Relaxed point defects in MgCdSi2As4 (I-4)

Each is one defect in a periodic cell, named by the atoms that it adds and removes. Nearby atoms may have rearranged, and its site needn't be the most stable one. Unless it was free, the lattice is the bulk crystal's, which may come from another functional.

One Cd vacancy (As32Cd7Mg8Si16, net moment 1.8 μB), relaxed in r2SCAN+rVV10:
63
Lattice="-11.7963 0 0 0 -11.7963 0 17.6944 17.6944 10.7684" pbc="T T T"
Si -8.892 -8.864 0.066
Si -2.904 -8.831 0.066
Mg -0.061 -6.007 0.134
Mg 0.061 0.109 0.134
As -7.575 -7.342 1.3
As -4.186 -4.457 1.321
As 1.691 -4.442 1.29
As -1.691 -1.456 1.29
As -7.61 -1.441 1.321
As -4.221 1.444 1.3
As -1.6 -7.562 1.603
As 1.6 1.664 1.603
Si 2.945 -5.896 2.649
Si -2.945 -0.002 2.649
Si -2.925 -5.936 2.672
Cd -5.898 -2.949 2.695
Cd 0 -2.949 2.68
Si 2.925 0.038 2.672
Cd -5.898 2.949 2.695
As -1.431 1.299 3.91
As 1.431 4.599 3.91
As -1.505 -4.641 4.049
As 1.505 -1.257 4.049
As 4.369 -4.653 4.073
As -4.369 -1.245 4.073
As 4.419 1.233 4.058
As -4.419 4.665 4.058
Si -0.01 0.014 5.324
Mg 2.901 2.933 5.294
Mg -2.901 2.965 5.294
Si 0.01 5.884 5.324
Si 5.923 0.011 5.389
Si 5.873 5.887 5.389
Mg 8.856 8.832 5.404
Mg 2.94 8.863 5.404
As 1.245 1.488 6.682
As 7.192 1.522 6.695
As 4.605 4.376 6.695
As 10.551 4.411 6.682
As 1.248 7.376 6.708
As 7.128 7.387 6.71
As 4.668 10.307 6.71
As 10.548 10.318 6.708
Si 11.796 2.949 8.048
Si 5.898 2.949 8.087
Cd 2.962 5.905 8.092
Cd 8.847 5.891 8.058
Si 5.898 8.847 8.098
Si 11.796 8.847 8.089
Cd 2.949 11.804 8.058
Cd 8.835 11.789 8.092
As 13.258 4.184 9.428
As 10.335 13.511 9.428
As 7.325 4.25 9.471
As 4.454 7.591 9.472
As 10.304 7.606 9.454
As 7.342 10.103 9.472
As 13.288 10.088 9.454
As 4.471 13.444 9.471
Mg 11.784 5.887 10.735
Mg 11.808 11.807 10.735
Si 14.756 14.728 10.751
Si 8.837 14.762 10.751
